Relaxed structures from a DFT study of the reaction Si-O + H2 → Si-H + H-O of one molecule with one Si-O bond in phosphosilicate glass with one P to eight Si (modelled as Si32P4O74)

They can include metastable forms, forms that only their symmetry keeps from distorting, and reference structures, such as a clean host or a free molecule. Many lattices were held, and may come from another functional. Learned potentials proposed many of the starting structures, and made any amorphous part.

A cell of the film after the reaction (2 H, 74 O, 4 P and 32 Si atoms), relaxed in r2SCAN+rVV10:
112
Lattice="12.1253 0.0608 -0.2685 0.059 11.2453 0.1404 -0.2671 0.1407 11.6367" pbc="T T T"
O 10.036 8.382 -0.052
O 11.117 3.536 0.092
O 2.333 3.994 0.087
Si 11.026 7.131 0.068
O 3.118 10.461 0.083
Si 6.51 8.141 0.197
O 5.068 8.831 0.348
Si 9.164 9.679 0.403
O 5.45 0.204 0.51
O 7.186 2.127 0.566
O 7.646 9.193 0.657
Si 3.488 3.17 0.844
Si 4.493 10.224 0.894
O 6.456 6.865 1.2
O 0.98 0.144 1.266
O 11.072 6.621 1.619
O 2.839 1.956 1.685
O 4.28 4.165 1.832
O 9.676 10.353 1.753
Si 7.634 2.345 2.108
O 8.599 3.649 2.211
Si 1.613 1.153 2.367
O 4.261 10.088 2.481
O 1.732 6.466 2.584
O 8.452 1.122 2.766
Si 6.095 6.844 2.784
O 0.455 2.132 2.891
O 6.249 2.68 2.918
Si 5.263 3.956 3.085
P 10.605 6.875 3.086
O 4.674 7.562 3.176
Si 9.235 10.931 3.187
O 6.122 5.311 3.28
O 9.507 5.815 3.372
O 10.212 8.227 3.425
O 2.208 0.38 3.633
Si 9.296 4.198 3.552
O 7.253 7.654 3.56
Si 4.405 9.074 3.737
O 10.765 3.623 3.803
P 1.224 5.913 3.819
O 11.858 6.384 3.941
O 1.195 4.368 3.956
O 8.144 10.105 4.027
Si 0.16 3.099 4.126
O 10.593 11.006 4.061
O 4.319 3.744 4.377
Si 7.23 8.919 4.571
O 3.079 9.284 4.646
O 5.695 9.462 4.646
O 8.352 3.775 4.796
Si 2.297 10.655 5.048
O 2.038 6.415 5.083
Si 11.321 10.599 5.442
O 0.444 2.391 5.542
O 0.791 10.325 5.511
Si 4.553 3.942 5.954
O 7.692 8.41 6.026
O 3.066 0.172 6.076
O 6.112 4.235 6.221
Si 7.731 4.322 6.191
O 8.345 5.816 6.244
O 10.778 9.292 6.234
O 10.962 0.626 6.26
O 3.716 5.256 6.483
P 2.238 5.778 6.531
Si 11.784 1.964 6.601
O 3.917 2.66 6.671
O 1.206 4.822 6.898
Si 8.078 7.201 7.021
Si 3.859 1.11 7.103
O 10.755 3.053 7.197
O 5.377 0.634 7.37
O 2.34 7.054 7.419
O 8.197 3.437 7.461
O 9.391 7.701 7.825
Si 10.451 8.923 7.777
O 0.704 1.483 8.002
O 6.863 6.804 8.015
H 5.963 9.029 8.003
Si 9.529 2.994 8.249
O 9.932 10.24 8.532
O 3.15 1.024 8.575
O 11.759 8.455 8.608
Si 5.936 0.261 8.846
Si 5.918 7.84 8.835
O 7.482 10.952 8.769
O 9.355 1.537 8.905
Si 2.822 7.168 8.999
O 4.402 7.309 8.989
Si 1.822 1.791 9.095
O 2.094 3.363 9.221
Si 8.973 11.251 9.31
O 9.816 4.094 9.419
O 2.075 8.41 9.703
O 5.061 10.355 9.662
H 4.114 10.54 9.738
O 2.386 5.849 9.777
O 5.998 1.527 9.863
O 0.015 4.759 10.122
Si 1.627 4.522 10.227
Si 0.538 8.623 10.19
O 6.562 7.865 10.32
O 1.366 1.266 10.542
P 10.764 4.551 10.57
O 0.417 10.109 10.809
O 10.201 5.997 10.85
O 9.007 10.941 10.888
Si 5.606 1.723 11.42
O 4.324 2.718 11.448
O 0.084 7.588 11.368
Si 1.35 11.175 11.581

A cell of the film with the gas or its products, at a minimum along the reaction's path (2 H, 74 O, 4 P and 32 Si atoms), relaxed in r2SCAN+rVV10:
112
Lattice="12.0731 -0.0934 -0.0073 -0.094 11.4388 0.0469 -0.0072 0.0464 11.8446" pbc="T T T"
O 0.357 0.629 0.136
O 3.002 1.027 0.097
Si 4.074 5.911 0.181
O 5.546 1.626 0.289
O 1.3 3.059 0.349
Si 8.538 10.149 0.414
O 9.906 10.99 0.363
Si 7.117 1.374 0.457
O 7.581 4.791 0.462
O 7.302 11.195 0.549
Si 1.581 1.495 0.67
O 4.012 9.844 0.743
O 9.96 2.7 0.808
Si 1.42 4.598 0.757
P 6.936 6.054 0.784
O 2.98 4.99 0.921
O 5.408 5.967 1.134
O 8.576 9.202 1.732
O 7.607 2.131 1.816
O 7.576 6.764 2.038
O 6.025 8.795 2.055
Si 9.118 2.591 2.199
O 0.679 4.793 2.208
Si 4.635 9.575 2.187
O 1.573 1.245 2.258
O 0.703 7.361 2.386
Si 7.482 8.33 2.531
O 9.343 3.973 3.033
O 4.881 10.996 2.952
P 0.53 6.093 3.075
O 3.644 8.66 3.102
O 9.618 1.42 3.189
Si 1.099 0.338 3.482
O 1.783 10.382 3.601
O 11.517 11.292 3.575
O 11.189 5.807 3.725
O 7.686 8.494 4.127
Si 10.246 0.366 4.215
Si 10.27 4.546 4.223
O 1.584 5.825 4.221
Si 2.779 9.35 4.296
O 9.141 10.599 4.585
Si 5.029 11.11 4.565
O 1.503 1.274 4.733
O 11.298 3.426 4.806
O 4.787 1.214 4.95
O 6.521 10.72 5
Si 7.854 9.796 5.11
O 1.984 8.264 5.19
O 3.873 10.164 5.212
O 3.962 6.611 5.363
Si 2.329 6.694 5.378
O 9.343 5.042 5.459
O 10.59 1.057 5.646
H 11.06 7.779 5.981
Si 11.175 2.481 6.132
O 5.075 3.319 6.16
Si 1.669 1.38 6.305
P 4.658 1.834 6.383
O 6.057 5.656 6.624
Si 4.957 6.829 6.639
O 3.13 1.965 6.669
H 11.19 7.704 6.711
O 5.771 8.204 6.705
O 8.01 9.39 6.68
O 7.61 3.577 6.847
O 1.808 6.062 6.778
O 0.531 2.363 6.871
Si 9.042 4.322 6.886
O 1.444 11.283 6.923
Si 6.133 4.13 7.121
O 10.174 3.199 7.168
O 5.409 1.152 7.428
Si 6.837 8.917 7.706
O 4.014 6.801 7.964
O 9.046 5.381 8.094
O 3.46 10.495 8.072
Si 2.643 5.955 8.168
P 1.974 10.884 8.34
O 6.081 10.133 8.448
O 3.094 4.445 8.539
O 5.708 4.029 8.669
O 1.223 9.543 8.661
O 7.392 7.939 8.882
Si 4.684 10.424 9.18
O 1.89 0.496 9.298
O 11.361 5.589 9.314
O 1.795 6.564 9.376
Si 4.345 4.115 9.538
Si 9.77 5.389 9.542
O 4.808 0.247 10.105
O 4.279 9.136 10.093
Si 0.411 6.432 10.192
Si 0.585 9.386 10.194
O 4.027 2.751 10.274
O 9.576 3.984 10.291
O 9.194 6.683 10.333
O 11.484 10.387 10.258
O 10.491 1.48 10.406
Si 8.004 7.774 10.373
O 11.98 7.853 10.415
O 4.494 5.324 10.607
O 8.413 9.232 10.945
Si 4.321 1.408 11.103
O 7.98 2.014 11.06
Si 9.496 2.593 11.084
Si 11.122 0.181 11.153
O 1.851 9.479 11.197
Si 3.372 8.972 11.42
O 0.673 5.6 11.543
O 6.915 7.176 11.463
O 3.439 7.422 11.854

A cell of the film with the gas or its products, at a minimum along the reaction's path (2 H, 74 O, 4 P and 32 Si atoms), relaxed in r2SCAN+rVV10:
112
Lattice="12.0731 -0.0934 -0.0073 -0.094 11.4388 0.0469 -0.0072 0.0464 11.8446" pbc="T T T"
O 5.701 1.801 0.143
Si 4.102 5.877 0.066
O 3.178 1.052 0.176
O 1.323 2.943 0.249
O 0.55 0.421 0.266
O 7.607 4.911 0.339
Si 8.562 10.22 0.448
O 10.011 10.911 0.436
Si 7.246 1.536 0.452
Si 1.481 4.514 0.507
O 4.194 9.79 0.63
O 7.409 11.354 0.568
Si 1.709 1.431 0.707
O 3.032 4.898 0.764
P 6.914 6.121 0.757
O 5.393 5.944 1.08
O 10.141 2.284 1.182
O 8.463 9.253 1.745
O 7.617 2.275 1.859
O 0.674 4.822 1.899
O 7.544 6.782 2.04
O 0.68 7.38 2.084
Si 4.593 9.595 2.162
O 1.708 1.269 2.314
O 5.928 8.722 2.301
Si 9.116 2.559 2.412
Si 7.452 8.331 2.591
P 0.657 6.109 2.79
O 3.39 8.824 2.932
O 4.872 11.015 2.923
O 9.464 4.034 2.969
O 11.538 0.19 3.534
Si 1.067 0.511 3.569
O 9.299 1.523 3.624
O 11.475 5.772 3.67
O 1.899 5.882 3.749
O 1.614 10.505 3.894
Si 10.227 4.82 4.144
O 7.804 8.509 4.165
Si 2.691 9.395 4.284
Si 10.225 0.498 4.429
Si 5.047 11.066 4.54
O 9.089 5.811 4.704
O 1.45 1.515 4.771
O 9.254 10.619 4.777
O 4.747 1.148 4.948
O 6.557 10.704 4.97
Si 2.496 6.632 5.065
O 4.128 6.72 5.137
O 1.987 8.177 5.089
O 10.888 3.762 5.189
H 9.302 6.611 5.195
Si 7.912 9.814 5.154
O 3.916 10.065 5.155
O 10.68 1.188 5.827
O 5.233 3.292 6
Si 1.669 1.627 6.34
P 4.694 1.866 6.334
O 1.981 5.758 6.335
Si 11.093 2.66 6.368
O 6.096 5.672 6.521
Si 4.994 6.842 6.519
O 3.182 2.139 6.628
O 8.042 9.366 6.713
O 5.797 8.201 6.761
O 1.539 0.1 6.946
O 0.564 2.656 6.901
O 7.718 3.665 6.874
Si 6.198 4.149 7.019
H 9.563 5.46 6.954
O 5.413 1.201 7.413
O 10.167 3.097 7.611
Si 9.04 4.266 7.598
O 3.934 6.725 7.745
Si 6.873 8.911 7.747
Si 2.59 5.817 7.844
O 3.49 10.654 8.046
O 6.128 10.167 8.429
P 2.01 11.043 8.369
O 5.661 4.017 8.527
O 3.046 4.398 8.462
O 1.275 9.678 8.624
O 1.513 6.49 8.802
O 7.47 7.951 8.925
O 8.633 4.699 9.102
Si 4.72 10.48 9.137
O 11.102 5.63 9.342
O 1.956 0.587 9.398
Si 4.329 4.11 9.429
Si 0.38 6.381 9.931
O 4.298 9.143 9.972
O 4.886 0.257 10.118
Si 9.71 5.312 10.137
O 4.021 2.757 10.202
Si 0.674 9.385 10.152
O 0.052 7.914 10.305
O 11.55 10.355 10.301
O 4.531 5.333 10.476
Si 8.005 7.855 10.458
O 10.749 1.506 10.629
O 9.198 6.776 10.63
O 8.382 9.343 10.958
Si 4.418 1.465 11.07
O 8.258 2.172 11.168
O 10.117 4.128 11.158
O 0.905 5.476 11.161
O 1.936 9.483 11.16
Si 11.274 0.107 11.281
Si 3.453 8.952 11.336
Si 9.812 2.567 11.443
O 6.84 7.315 11.502
O 3.467 7.39 11.733

A cell of the film after the reaction (2 H, 74 O, 4 P and 32 Si atoms), relaxed in r2SCAN+rVV10:
112
Lattice="12.0731 -0.0934 -0.0073 -0.094 11.4388 0.0469 -0.0072 0.0464 11.8446" pbc="T T T"
O 5.71 1.802 0.135
Si 4.101 5.884 0.053
O 3.185 1.072 0.174
O 1.318 2.94 0.22
O 0.566 0.408 0.265
O 7.625 4.917 0.354
Si 7.251 1.536 0.461
Si 1.486 4.514 0.468
Si 8.57 10.222 0.455
O 10.015 10.922 0.454
O 4.152 9.824 0.621
O 7.414 11.354 0.571
Si 1.711 1.436 0.7
O 3.037 4.891 0.739
P 6.918 6.123 0.759
O 5.395 5.933 1.065
O 10.139 2.332 1.222
O 8.467 9.251 1.749
O 7.604 2.269 1.876
O 0.678 4.825 1.854
O 7.523 6.783 2.059
O 0.63 7.377 2.079
Si 4.579 9.612 2.144
O 5.916 8.737 2.228
O 1.702 1.284 2.308
Si 9.094 2.574 2.442
Si 7.428 8.347 2.578
P 0.65 6.097 2.767
O 3.389 8.829 2.923
O 4.872 11.019 2.921
O 9.38 4.054 3.034
O 11.531 0.189 3.523
Si 1.059 0.517 3.561
O 9.294 1.526 3.639
O 11.504 5.698 3.666
O 1.918 5.891 3.7
O 1.618 10.516 3.887
Si 10.221 4.831 4.174
O 7.722 8.52 4.159
Si 2.688 9.398 4.275
Si 10.218 0.482 4.424
Si 5.041 11.07 4.539
O 1.432 1.523 4.766
O 9.283 5.992 4.781
O 9.241 10.603 4.751
O 4.721 1.149 4.944
H 8.338 5.859 4.907
Si 2.501 6.63 5.027
O 6.551 10.731 4.979
O 4.136 6.728 5.104
O 1.988 8.173 5.072
O 10.842 3.744 5.214
Si 7.896 9.814 5.152
O 3.914 10.061 5.151
O 10.675 1.16 5.828
O 5.215 3.299 5.981
Si 1.65 1.632 6.334
P 4.672 1.873 6.326
O 1.997 5.738 6.29
Si 11.066 2.634 6.379
O 6.119 5.668 6.448
Si 5 6.836 6.487
O 3.162 2.151 6.622
O 8.027 9.386 6.714
O 5.799 8.19 6.76
O 1.528 0.104 6.939
O 0.542 2.651 6.905
O 7.705 3.66 6.864
Si 6.186 4.153 6.995
H 9.543 5.424 6.95
O 5.396 1.221 7.41
O 10.136 3.044 7.629
Si 9.032 4.236 7.615
O 3.947 6.683 7.713
Si 6.866 8.916 7.745
Si 2.582 5.803 7.807
O 3.474 10.661 8.043
O 6.106 10.166 8.422
P 1.994 11.05 8.364
O 5.641 4.061 8.499
O 3.019 4.392 8.46
O 1.256 9.686 8.615
O 1.496 6.497 8.742
O 7.463 7.963 8.93
O 8.625 4.666 9.12
Si 4.703 10.483 9.134
O 11.097 5.613 9.321
O 1.938 0.594 9.393
Si 4.316 4.127 9.416
Si 0.377 6.375 9.887
O 4.277 9.148 9.97
O 4.877 0.263 10.111
Si 9.712 5.306 10.132
Si 0.652 9.382 10.138
O 4.04 2.771 10.194
O 0.039 7.905 10.27
O 11.532 10.353 10.306
O 4.521 5.359 10.453
Si 8.013 7.859 10.456
O 9.201 6.774 10.612
O 10.762 1.522 10.666
O 8.397 9.344 10.964
Si 4.424 1.476 11.064
O 0.933 5.475 11.109
O 8.273 2.181 11.193
O 10.132 4.143 11.171
O 1.91 9.47 11.151
Si 11.278 0.108 11.293
Si 3.431 8.96 11.335
Si 9.824 2.586 11.474
O 6.854 7.318 11.508
O 3.471 7.402 11.748

A cell of the film with the gas or its products, at a minimum along the reaction's path (2 H, 74 O, 4 P and 32 Si atoms), relaxed in r2SCAN+rVV10:
112
Lattice="11.4814 -0.0971 -0.2241 -0.0976 11.6864 0.1578 -0.2229 0.1594 11.5289" pbc="T T T"
O 10.413 3.363 -0.111
Si 5.224 1.054 0.002
O 8.855 8.283 0.047
O 2.115 7.692 0.2
Si 11.33 2.14 0.361
O 7.838 3.517 0.36
O 10.463 0.752 0.527
Si 9.237 4.318 0.468
Si 3.527 8.357 0.547
O 8.39 10.857 0.792
O 0.199 9.397 1.013
P 5.945 7.236 1.113
O 2.176 0.254 1.161
O 1.712 4.77 1.181
O 6.457 8.603 1.184
O 4.391 7.193 1.334
P 9.43 0.058 1.521
O 3.276 9.601 1.52
O 5.459 1.034 1.608
O 9.594 4.801 1.948
O 0.513 2.655 2.031
O 6.579 6.313 2.189
P 1.557 3.819 2.265
Si 2.577 10.796 2.341
O 8.722 1.002 2.369
O 10.21 10.711 2.462
O 2.854 3.003 2.618
Si -0.081 9.7 2.564
O 5.266 4.15 2.744
Si 5.119 0.565 3.126
O 10.973 8.256 3.079
O 1.287 10.301 3.182
Si 6.299 5.222 3.375
O 3.664 11.379 3.353
Si 9.282 4.819 3.528
Si 4.157 3.288 3.556
O 1.077 4.474 3.61
O 7.711 4.575 3.77
O 4.822 1.898 4
O 6.153 11.367 4.006
O 9.706 6.247 4.139
O 10.162 3.668 4.234
Si 10.737 7.44 4.448
O 5.637 5.859 4.712
Si 0.252 3.737 4.82
O 3.67 4.149 4.822
O 0.817 2.228 4.889
O 3.202 6.78 5.064
O 7.986 9.87 5.176
O 0.631 6.963 5.263
Si 7.026 11.158 5.329
Si 4.204 5.567 5.423
O 7.882 0.842 5.528
O 10.128 8.435 5.546
O 1.999 9.064 5.796
Si 2.016 7.453 5.938
O 10.433 0.897 5.97
O 1.271 11.636 6.103
Si 0.535 1.295 6.187
O 0.474 4.429 6.262
Si 8.793 8.965 6.254
O 3.763 10.912 6.513
Si 8.998 1.34 6.566
Si 2.201 10.433 6.6
O 6.158 10.847 6.695
O 8.86 2.922 6.82
O 7.911 7.713 6.782
O 4.203 5.332 7.022
O 4.84 8.658 7.036
P 4.908 10.104 7.231
O 0.945 2.179 7.508
O 2.177 6.938 7.482
O 9.26 9.857 7.499
O 8.568 5.326 7.748
Si 0.674 3.781 7.755
O 8.854 0.62 8.023
Si 9.113 3.854 8.123
Si 3.055 5.714 8.125
Si 7.953 6.78 8.097
O 1.922 10.166 8.149
O 10.747 3.879 8.362
O 2.007 4.476 8.375
Si 9.581 10.978 8.597
O 11.164 11.342 8.594
O 6.476 6.65 8.742
O 4.822 10.56 8.725
O 8.957 7.496 9.157
Si 1.001 10.672 9.35
O 8.209 3.259 9.355
O 3.936 6.085 9.453
Si 5.515 5.957 9.833
O 5.888 4.396 9.965
H 0.713 5.712 10.047
O 0.519 9.326 10.06
O 9.199 10.482 10.065
O 6.718 9.809 10.303
Si 5.14 10.132 10.27
O 1.898 11.639 10.272
Si 6.982 3.306 10.437
H 1.104 5.483 10.635
O 6.176 1.926 10.681
Si 9.299 7.245 10.713
O 4.12 8.951 10.731
O 10.866 7.226 11.039
O 0.833 2.113 11.077
O 8.771 5.77 11.062
Si 8.112 9.903 11.113
Si 2.1 1.103 11.237
O 3.537 1.855 11.17
O 4.832 11.369 11.223
O 5.901 6.65 11.28
Si 0.454 8.494 11.42

A cell of the film with the gas or its products, at a minimum along the reaction's path (2 H, 74 O, 4 P and 32 Si atoms), relaxed in r2SCAN+rVV10:
112
Lattice="11.4814 -0.0971 -0.2241 -0.0976 11.6864 0.1578 -0.2229 0.1594 11.5289" pbc="T T T"
O 10.294 3.326 -0.111
Si 5.167 1.041 -0.01
O 8.948 8.284 -0.016
H 3.584 4.65 0.237
O 7.724 3.567 0.333
H 4.24 4.301 0.298
Si 11.251 2.143 0.38
Si 3.519 8.351 0.437
O 10.432 0.727 0.533
Si 9.15 4.319 0.462
O 8.367 10.831 0.734
O 0.207 9.246 0.933
O 1.396 4.875 1.134
P 5.933 7.219 1.104
O 2.101 0.269 1.211
O 6.517 8.557 1.159
O 4.375 7.24 1.303
O 3.19 9.606 1.366
P 9.411 -0.014 1.499
O 5.358 1.056 1.602
O 9.492 4.779 1.955
O 0.397 2.702 2.055
P 1.383 3.927 2.234
O 6.501 6.284 2.207
Si 2.519 10.735 2.294
O 8.713 0.885 2.4
O 10.199 10.595 2.365
O 2.74 3.188 2.511
Si -0.107 9.572 2.472
O 5.218 4.114 2.785
O 10.917 8.143 2.993
Si 4.994 0.57 3.11
O 1.251 10.168 3.119
O 3.632 11.253 3.314
Si 6.232 5.205 3.407
Si 4.009 3.327 3.524
Si 9.219 4.789 3.544
O 0.954 4.563 3.607
O 7.647 4.573 3.812
O 4.544 1.88 3.956
O 6.08 11.474 4.014
O 10.102 3.629 4.237
O 9.688 6.193 4.176
Si 10.684 7.429 4.419
O 5.556 5.844 4.737
Si 0.191 3.795 4.839
O 3.535 4.197 4.791
O 0.854 2.328 4.929
O 3.154 6.85 5.067
O 7.894 9.901 5.124
O 0.592 7.052 5.287
Si 6.999 11.232 5.293
Si 4.101 5.591 5.422
O 10.033 8.474 5.441
O 7.915 0.886 5.457
O 1.988 9.164 5.787
Si 1.98 7.555 5.937
O 10.451 0.988 5.959
O 1.297 11.744 6.149
Si 0.548 1.395 6.224
Si 8.715 8.991 6.187
O 0.378 4.513 6.278
Si 8.995 1.387 6.529
O 3.776 10.998 6.507
Si 2.216 10.519 6.61
O 7.847 7.737 6.734
O 6.167 10.967 6.693
O 8.81 2.958 6.802
O 4.058 5.335 7.019
O 4.878 8.753 7.005
P 4.929 10.197 7.217
O 9.206 9.877 7.43
O 2.145 7.069 7.488
O 0.904 2.299 7.552
O 8.426 5.335 7.713
Si 0.571 3.895 7.788
O 8.839 0.643 7.971
Si 9.013 3.888 8.111
Si 2.962 5.812 8.139
Si 7.868 6.812 8.055
O 1.966 10.232 8.162
O 10.638 3.963 8.382
O 1.834 4.664 8.469
Si 9.557 10.991 8.527
O 11.146 11.335 8.504
O 6.399 6.725 8.724
O 4.846 10.637 8.716
O 8.911 7.487 9.101
O 8.128 3.264 9.338
Si 0.955 10.662 9.32
O 3.88 6.164 9.441
Si 5.457 5.994 9.809
O 5.825 4.427 9.874
O 0.45 9.287 9.957
O 9.199 10.506 10.004
Si 5.175 10.14 10.238
O 6.741 9.766 10.254
O 1.772 11.597 10.338
Si 6.891 3.336 10.404
Si 9.316 7.212 10.636
O 6.084 1.962 10.666
O 4.164 8.942 10.66
O 10.905 7.104 10.857
O 8.737 5.774 11.049
O 3.466 1.786 11.136
O 0.775 2.131 11.114
Si 8.138 9.882 11.052
O 4.881 11.347 11.234
Si 2.012 1.086 11.269
O 5.874 6.613 11.281
Si 0.46 8.399 11.288
O 1.928 7.798 11.539

A cell of the film after the reaction (2 H, 74 O, 4 P and 32 Si atoms), relaxed in r2SCAN+rVV10:
112
Lattice="11.4814 -0.0971 -0.2241 -0.0976 11.6864 0.1578 -0.2229 0.1594 11.5289" pbc="T T T"
O 10.397 3.365 -0.141
O 8.622 8.234 0.023
Si 0.41 8.412 0.241
Si 11.362 2.18 0.331
O 7.79 3.442 0.303
Si 9.176 4.264 0.441
O 10.538 0.765 0.491
Si 3.072 7.973 0.816
O 2.268 0.186 1.001
O 6.069 8.559 1.008
O 11.107 9.305 1.031
O 8.592 10.799 1.006
O 1.517 7.618 1.115
O 1.737 4.741 1.195
P 5.67 7.166 1.179
O 5.55 0.829 1.35
O 3.262 9.486 1.352
P 9.53 0.214 1.587
O 4.157 6.997 1.607
O 9.529 4.72 1.929
O 0.527 2.639 2.022
O 8.758 1.258 2.239
Si 2.669 10.722 2.184
P 1.6 3.772 2.266
O 6.466 6.436 2.314
O 2.901 2.936 2.565
Si 11.324 9.794 2.557
O 5.29 4.167 2.748
O 10.346 11.097 2.733
Si 5.275 0.448 2.893
O 1.374 10.304 3.066
O 3.835 11.234 3.168
Si 6.26 5.264 3.443
Si 4.228 3.19 3.485
Si 9.269 4.875 3.505
O 1.148 4.36 3.65
O 10.862 8.662 3.565
O 6.443 11.366 3.706
O 4.952 1.786 3.76
O 7.702 4.672 3.816
O 9.696 6.359 3.966
O 10.165 3.772 4.27
Si 10.66 7.469 4.615
Si 0.247 3.672 4.833
O 3.721 3.943 4.821
O 5.565 5.768 4.826
O 0.668 2.111 4.939
O 3.119 6.613 5.119
O 8.153 9.774 5.119
Si 7.067 10.978 5.131
O 0.568 6.894 5.264
Si 4.117 5.388 5.473
O 7.69 0.583 5.778
O 10.01 8.1 5.947
O 1.939 8.964 5.861
O 10.273 0.747 5.976
Si 1.948 7.342 5.976
O 5.862 10.314 5.992
Si 0.37 1.183 6.244
O 0.543 4.357 6.266
O 1.117 11.505 6.272
Si 8.66 8.857 6.375
O 3.607 10.921 6.572
Si 8.882 1.187 6.679
Si 2.089 10.309 6.727
O 8.709 2.784 6.808
O 7.578 7.728 6.83
O 4.021 5.123 7.069
P 4.825 10.079 7.077
O 4.492 8.657 7.284
O 2.067 6.817 7.518
O 0.708 2.105 7.563
O 8.343 5.28 7.6
O 8.969 9.81 7.63
Si 0.53 3.725 7.775
Si 8.947 3.836 8.023
Si 7.709 6.697 8.08
O 8.941 0.573 8.194
Si 2.898 5.573 8.175
O 10.569 3.927 8.267
O 1.925 9.921 8.282
O 5.355 10.803 8.353
O 1.803 4.404 8.526
O 11.184 10.989 8.534
Si 9.584 10.852 8.689
O 6.292 6.506 8.826
H 4.559 8.5 8.937
O 8.742 7.405 9.111
O 8.11 3.287 9.302
O 3.769 5.954 9.495
Si 1.065 10.58 9.471
O 1.969 0.159 9.879
Si 5.328 5.827 9.934
O 4.815 8.761 9.861
Si 5.418 10.241 9.93
O 5.729 4.267 10.013
O 9.443 10.38 10.218
Si 6.907 3.233 10.393
O 6.947 10.313 10.377
O 6.212 1.779 10.509
O 0.859 9.488 10.626
Si 9.127 7.242 10.665
O 10.712 7.402 10.847
H 3.082 7.991 10.928
O 4.628 11.291 10.856
Si 2.133 1.155 11.129
O 3.581 1.884 11.069
O 0.881 2.192 11.065
O 8.713 5.75 11.081
Si 8.248 9.974 11.232
Si 4.988 1.084 11.301
O 5.605 6.417 11.441

A cell of the film after the gas was taken out (74 O, 4 P and 32 Si atoms), relaxed in r2SCAN+rVV10:
110
Lattice="11.4814 -0.0971 -0.2241 -0.0976 11.6864 0.1578 -0.2229 0.1594 11.5289" pbc="T T T"
O 10.361 3.326 -0.1
Si 5.22 1.029 0.01
O 8.984 8.273 0.006
Si 11.312 2.136 0.387
O 7.789 3.541 0.355
O 10.482 0.726 0.543
Si 9.207 4.308 0.477
Si 3.562 8.335 0.476
O 8.42 10.823 0.765
O 0.238 9.235 0.981
O 1.543 4.837 1.145
P 5.974 7.205 1.138
O 2.152 0.252 1.206
O 6.552 8.546 1.175
O 4.416 7.22 1.341
O 3.245 9.593 1.407
P 9.462 -0.005 1.518
O 5.429 1.034 1.62
O 9.551 4.777 1.967
O 0.471 2.687 2.057
P 1.479 3.893 2.245
O 6.555 6.291 2.251
Si 2.57 10.738 2.313
O 8.758 0.905 2.406
O 10.251 10.618 2.402
O 2.817 3.127 2.549
Si -0.063 9.585 2.518
O 5.268 4.118 2.795
Si 5.066 0.553 3.129
O 10.955 8.171 3.058
O 1.301 10.184 3.146
O 3.676 11.271 3.331
Si 6.289 5.194 3.435
Si 4.088 3.303 3.552
O 1.034 4.533 3.614
Si 9.278 4.777 3.556
O 7.707 4.556 3.826
O 4.66 1.87 3.985
O 6.136 11.426 4.028
O 10.167 3.617 4.24
O 9.743 6.181 4.191
Si 10.736 7.414 4.462
Si 0.256 3.771 4.842
O 3.605 4.164 4.823
O 5.618 5.815 4.777
O 0.901 2.296 4.936
O 3.211 6.815 5.098
O 7.962 9.874 5.147
O 0.649 7.021 5.305
Si 7.048 11.193 5.316
O 7.948 0.855 5.488
Si 4.161 5.56 5.458
O 10.087 8.425 5.519
O 2.036 9.132 5.806
O 10.488 0.968 5.97
Si 2.035 7.522 5.962
Si 0.588 1.368 6.234
Si 8.761 8.967 6.23
O 1.334 11.712 6.165
O 0.441 4.485 6.284
Si 9.034 1.368 6.548
O 3.817 10.969 6.529
Si 2.256 10.489 6.627
O 6.211 10.911 6.709
O 8.845 2.941 6.812
O 7.867 7.729 6.772
O 4.897 8.713 7.028
O 4.111 5.306 7.056
P 4.964 10.157 7.238
O 2.196 7.038 7.516
O 9.242 9.864 7.468
O 0.946 2.271 7.562
O 8.47 5.323 7.726
Si 0.617 3.868 7.796
O 8.889 0.635 7.997
Si 9.055 3.873 8.119
Si 7.904 6.792 8.085
Si 3.008 5.779 8.171
O 1.999 10.198 8.177
O 10.68 3.943 8.382
O 1.878 4.631 8.488
O 11.193 11.323 8.527
Si 9.603 10.982 8.557
O 4.887 10.6 8.735
O 6.441 6.69 8.768
O 8.951 7.473 9.123
Si 1.009 10.66 9.341
O 8.169 3.258 9.351
O 3.916 6.122 9.486
O 5.853 4.393 9.93
Si 5.495 5.962 9.851
O 0.505 9.302 10.011
O 9.247 10.499 10.035
O 6.783 9.77 10.286
Si 5.212 10.122 10.264
O 1.849 11.612 10.324
Si 6.944 3.312 10.431
O 6.152 1.928 10.688
Si 9.357 7.204 10.659
O 4.208 8.92 10.695
O 10.946 7.106 10.882
O 0.829 2.121 11.115
O 8.782 5.763 11.066
Si 8.183 9.877 11.081
O 3.526 1.803 11.169
O 4.896 11.337 11.245
Si 2.075 1.088 11.272
O 5.907 6.577 11.325
Si 0.5 8.4 11.331
O 1.965 7.793 11.586
